Relaxed surfaces of MgIn6N7Ni21 (R-3)

Miller indices refer to the conventional cell with roughly a = 14.3 Å, c = 6.6 Å. A slab's termination, or an adsorbate's site, needn't be the most stable one. Unless it was free, the lattice is the bulk crystal's, which may come from another functional.

A (21-31) slab (18 In, 3 Mg, 21 N and 63 Ni atoms), relaxed in r2SCAN with the first 35 atoms held:
105
Lattice="8.566 0 0 1.7216 11.9812 0 0 0 23.9339" pbc="T T F"
Ni 2.576 0.857 11.013
In 5.15 1.716 11.012
Ni 7.713 2.565 11.01
In 1.706 3.423 11.01
Ni 4.284 4.273 11.012
Mg 6.858 5.129 11.012
Ni 0.866 5.984 11.012
In 3.444 6.834 11.013
Ni 6.004 7.693 11.013
In 8.567 8.541 11.011
Ni 2.575 9.4 11.011
In 5.148 10.262 11.025
Ni 7.719 11.119 11.012
In 1.725 11.976 10.999
N 2.577 0.837 12.935
Ni 6.863 0.842 12.926
Ni 0.861 1.703 12.926
Ni 3.424 2.563 12.927
N 7.711 2.568 12.918
Ni 6 3.411 12.928
N 4.299 4.274 12.919
Ni 8.573 4.269 12.93
Ni 2.576 5.126 12.935
Ni 5.15 5.982 12.924
N 9.419 5.979 12.92
Ni 7.715 6.836 12.924
Ni 1.722 7.693 12.926
N 6.005 7.693 12.926
Ni 4.294 8.55 12.929
N 2.59 9.407 12.933
Ni 6.859 9.405 12.929
Ni 9.433 10.26 12.918
Ni 3.436 11.117 12.923
N 7.71 11.112 12.934
Ni 6.009 11.975 12.925
In 5.25 1.696 6.915
In 1.714 3.38 6.934
In 3.453 6.785 6.946
In 8.577 8.588 6.933
In 5.045 10.273 6.914
In 6.841 5.182 6.964
Mg 1.723 11.975 7.041
Ni 2.748 0.902 7.295
Ni 7.707 2.71 7.299
Ni 4.29 4.22 7.283
Ni 0.867 5.985 7.281
Ni 5.998 7.747 7.284
Ni 2.585 9.255 7.296
Ni 7.549 11.07 7.294
Ni 6.879 0.843 9.042
Ni 3.416 11.126 9.046
N 2.572 0.849 9.095
Ni 0.855 1.686 9.052
Ni 3.426 2.574 9.138
N 7.716 2.573 9.109
Ni 6.004 3.423 9.129
N 4.304 4.276 9.104
Ni 8.575 4.284 9.142
Ni 2.578 5.123 9.088
Ni 5.149 5.984 9.089
N 9.418 5.98 9.101
Ni 7.715 6.845 9.086
Ni 1.716 7.682 9.143
N 6.004 7.686 9.106
Ni 4.294 8.555 9.13
N 2.573 9.406 9.101
Ni 6.858 9.401 9.138
Ni 9.433 10.276 9.054
N 7.72 11.121 9.094
Ni 6.008 11.977 9.172
Ni 2.575 0.848 14.847
Ni 7.705 2.531 14.845
Ni 4.286 4.271 14.846
In 6.869 5.122 14.844
Ni 0.873 6.004 14.845
Ni 6 7.695 14.844
Ni 2.574 9.401 14.847
Mg 5.151 10.263 14.824
Ni 7.734 11.125 14.846
In 5.129 1.689 14.893
In 1.707 3.418 14.862
In 3.448 6.853 14.894
In 8.548 8.56 14.88
In 1.753 11.96 14.883
Ni 6.869 0.832 16.669
Ni 0.877 1.72 16.685
Ni 3.396 2.574 16.68
Ni 6.02 3.442 16.677
Ni 8.566 4.273 16.688
Ni 2.559 5.105 16.681
Ni 5.188 5.965 16.675
Ni 7.697 6.815 16.68
Ni 1.706 7.709 16.67
Ni 4.337 8.64 16.686
Ni 6.779 9.443 16.688
Ni 9.432 10.26 16.673
Ni 3.521 11.079 16.691
Ni 5.964 11.884 16.688
N 2.584 0.831 16.765
N 7.713 2.549 16.768
N 4.289 4.272 16.769
N 0.863 5.992 16.769
N 5.995 7.71 16.76
N 2.595 9.413 16.763
N 7.705 11.109 16.763

A (10-11) slab (12 In, 2 Mg, 14 N and 42 Ni atoms), relaxed in r2SCAN with the first 30 atoms held:
70
Lattice="8.566 0 0 -3.4292 7.8497 0 0 0 26.4356" pbc="T T F"
Ni 2.574 0.188 10.927
In 5.14 4.125 10.925
Ni 0.858 2.246 11.347
N -0.869 6.175 11.341
Ni 3.428 6.171 11.344
In 5.152 0.373 11.756
Ni -0.854 4.302 11.769
N -0.852 2.422 12.172
Ni 3.434 2.432 12.175
Ni -2.573 6.36 12.178
Ni 7.712 0.562 12.594
In 1.721 4.49 12.608
Ni 5.998 2.62 13.014
Ni 0 6.545 13.014
N 4.283 6.545 13.014
In 1.709 0.75 13.421
Ni 4.283 4.679 13.435
Ni -0.005 2.809 13.854
N 4.282 2.818 13.857
Ni 2.573 6.73 13.851
Ni 4.283 0.939 14.259
In -1.723 4.867 14.272
Ni 2.571 2.994 14.682
N 0.869 6.915 14.688
Ni 5.138 6.919 14.685
In 6.855 1.115 15.103
Ni 0.855 5.053 15.102
N 0.87 3.192 15.522
Ni 5.144 3.18 15.519
Ni -0.854 7.117 15.517
Ni -0.891 5.32 7.572
N 0.473 1.026 7.786
Ni -2.458 7.216 7.798
N 5.938 5.39 8.04
Ni 7.438 1.53 8.094
In 0.16 7.55 8.057
Ni 1.61 5.48 8.199
Ni 5.989 3.595 8.523
Ni 1.805 1.464 8.873
N 5.854 1.756 8.857
Ni 4.299 5.612 8.888
In 0.112 3.607 9.055
Ni 2.496 7.712 9.292
Ni 4.222 1.805 9.633
N 2.609 5.827 9.649
Ni -1.876 5.832 9.802
Mg 8.507 0.045 10.067
Ni 2.573 3.929 10.095
N 2.567 2.064 10.475
Ni 6.844 2.065 10.509
Ni 0.897 5.99 10.621
Ni 0.89 1.316 15.943
Mg 3.434 5.265 15.88
Ni -0.846 3.328 16.296
N -2.57 7.268 16.32
Ni 1.61 7.421 16.382
Ni 6.042 5.389 16.704
Ni 1.772 3.684 17.101
N 5.962 3.505 17.192
Ni 4.314 7.554 17.183
In 3.293 1.509 17.305
Ni 5.942 1.627 17.563
Ni 4.255 3.843 17.835
In 0.104 5.661 17.923
N 2.643 7.686 17.891
Ni -1.872 7.522 17.985
Ni 2.706 5.906 18.158
In 0.138 1.903 18.648
Ni -1.617 3.883 18.634
In 5.149 5.822 19.313

A (11-20) slab (12 In, 2 Mg, 14 N and 42 Ni atoms), relaxed in r2SCAN with the first 27 atoms held:
70
Lattice="6.6243 0 0 2.2081 8.2766 0 0 0 28.6667" pbc="T T F"
Ni 2.21 3.843 11.764
Ni 6.63 7.98 11.773
Ni 4.417 2.363 12.282
In 2.215 6.494 12.273
N 5.517 6.494 12.27
Ni 6.63 0.882 12.787
Ni 4.415 5.027 12.794
N 3.315 3.55 13.29
In 6.617 3.548 13.292
Ni 4.422 7.691 13.301
Ni 2.208 2.069 13.815
Ni 6.624 6.207 13.815
N 1.101 0.589 14.339
In 4.423 0.591 14.338
Ni 2.203 4.724 14.329
Ni 4.411 3.256 14.843
Ni 2.209 7.388 14.836
Ni 6.623 1.775 15.348
In 4.409 5.921 15.357
N 7.732 5.921 15.359
Ni 2.206 0.295 15.866
Ni 6.619 4.435 15.857
In 2.201 2.946 16.38
N 5.523 2.944 16.379
Ni 6.626 7.097 16.376
Ni 4.418 1.475 16.888
Ni 2.207 5.613 16.887
In 2.127 4.809 7.008
In 6.58 1.558 7.774
Ni 4.36 2.988 7.816
N 5.09 4.561 7.754
Ni 2.269 7.299 7.836
N 3.253 1.677 8.249
Ni 4.405 6.027 8.345
Ni 6.568 4.062 8.618
Ni 2.185 0.326 8.751
In 6.638 7.131 8.95
Ni 2.158 2.904 9.113
N 3.31 7.128 9.296
Ni 4.296 1.461 9.8
Ni 2.188 5.613 9.784
Mg 4.392 4.135 10.193
N 7.709 4.124 10.16
Ni 6.6 0.021 10.274
Ni 6.617 2.669 10.771
Ni 4.439 6.81 10.79
N 5.507 1.209 11.239
Ni 6.616 5.323 11.212
In 2.181 1.208 11.274
Mg 2.226 8.273 17.335
N 3.305 0.04 17.442
Ni 4.396 4.138 17.362
Ni 6.634 2.617 17.858
Ni 4.389 6.845 17.885
Ni 2.081 1.155 18.316
In 6.678 5.31 18.329
N 3.32 5.309 18.44
Ni 6.801 7.993 18.753
Ni 2.313 3.814 19.018
Ni 2.339 6.598 19.432
N 1.084 2.378 19.455
Ni 4.559 5.135 19.8
Ni 6.607 0.853 19.871
Ni 6.678 3.667 20.252
N 7.738 7.665 20.347
Ni 6.653 6.215 20.655
Ni 2.177 1.793 20.756
In 4.348 7.518 20.855
In 4.39 2.937 20.954
Ni 4.316 0.468 21.088

A (02-21) slab (18 In, 3 Mg, 21 N and 63 Ni atoms), relaxed in r2SCAN with the first 44 atoms held:
105
Lattice="9.3811 0 0 -1.5721 9.2484 0 0 0 28.5661" pbc="T T F"
Ni 2.34 0.395 11.687
Ni 7.031 0.397 11.69
In 1.561 5.014 11.7
Ni 6.251 5.012 11.684
N 4.678 3.959 12.023
Ni 3.121 2.905 12.339
In 7.818 2.894 12.33
Ni 2.343 7.533 12.335
Ni 7.024 7.526 12.337
N 1.559 1.847 12.659
Ni -0.002 0.789 12.979
In 4.681 0.8 12.988
Ni -0.796 5.409 12.983
Ni 3.903 5.416 12.981
N 6.249 8.982 13.295
Ni 0.779 3.298 13.631
Ni 5.468 3.297 13.628
In -0.015 7.928 13.618
Ni 4.677 7.929 13.634
N 3.117 6.853 13.958
Ni 2.341 1.188 14.276
Ni 7.034 1.182 14.284
Ni 1.552 5.81 14.274
In 6.233 5.802 14.279
N 0.003 4.746 14.6
Mg 3.118 3.693 14.924
Ni 7.809 3.693 14.924
Ni 2.332 8.317 14.924
Ni 7.023 8.317 14.924
N 6.234 2.641 15.247
In 0.004 1.584 15.568
Ni 4.685 1.576 15.573
Ni -0.797 6.205 15.563
Ni 3.896 6.199 15.571
N 3.12 0.533 15.89
Ni 0.769 4.09 16.22
Ni 5.458 4.089 16.216
Ni -0.012 8.706 16.213
In 4.68 8.707 16.229
N 7.797 7.653 16.552
Ni 2.334 1.971 16.867
Ni 7.033 1.978 16.864
In 1.555 6.587 16.86
Ni 6.239 6.598 16.868
In 7.919 1.276 7.034
Ni 7.414 8.177 7.885
Ni 8.516 3.611 8.016
N 0.896 0.079 8.125
In -0.194 6.206 8.171
N 5.926 7.269 8.195
Ni 5.847 1.818 8.538
Ni 0.913 1.774 8.63
Ni 4.544 6.253 8.635
In 6.184 4.275 8.843
N 3.03 5.351 8.88
Ni 1.586 4.282 9.118
Ni 5.406 8.816 9.069
In 3.382 2.236 9.226
Ni 0.72 9.048 9.195
N 0.068 3.18 9.483
Ni 2.088 6.697 9.679
Ni 6.86 6.665 9.775
Ni 7.915 2.054 9.913
N 6.286 1.013 10.081
Mg 7.778 9.178 10.334
Ni 4.657 0.055 10.359
Ni 3.883 4.603 10.403
Ni -0.78 4.655 10.409
N 1.543 8.23 10.656
Ni 5.444 2.515 11.026
Ni -0.009 7.129 11.047
Ni 0.761 2.494 11.105
In 4.614 7.16 11.063
N 7.803 6.099 11.336
N 4.666 5.541 17.2
In 7.874 4.433 17.501
Ni 3.097 4.519 17.491
Ni 2.369 9.098 17.457
Ni 7.007 9.107 17.476
N 1.57 3.411 17.889
In 4.704 2.371 18.089
Ni -0.769 6.894 18.082
Ni 3.82 6.99 18.099
Ni 0.057 2.347 18.231
N 7.87 1.308 18.485
Ni 6.232 0.242 18.715
Ni 5.576 4.824 18.695
Ni 0.886 4.914 18.89
N 3.012 8.427 19.122
Ni 2.538 2.862 19.374
Ni 7.108 2.75 19.475
Ni 1.529 7.31 19.472
Mg 6.176 7.41 19.486
N -0.051 6.322 19.737
Ni 3.997 0.722 19.939
Ni 7.778 5.306 19.948
Ni 8.442 0.531 20.016
In 1.528 0.815 20.421
N 6.337 4.208 20.36
Ni -0.913 7.732 20.412
Ni 4.866 3.088 20.534
In 3.043 5.192 20.457
Ni 3.86 7.707 20.558
Ni 5.443 5.611 21.03
In 6.218 0.871 21.386
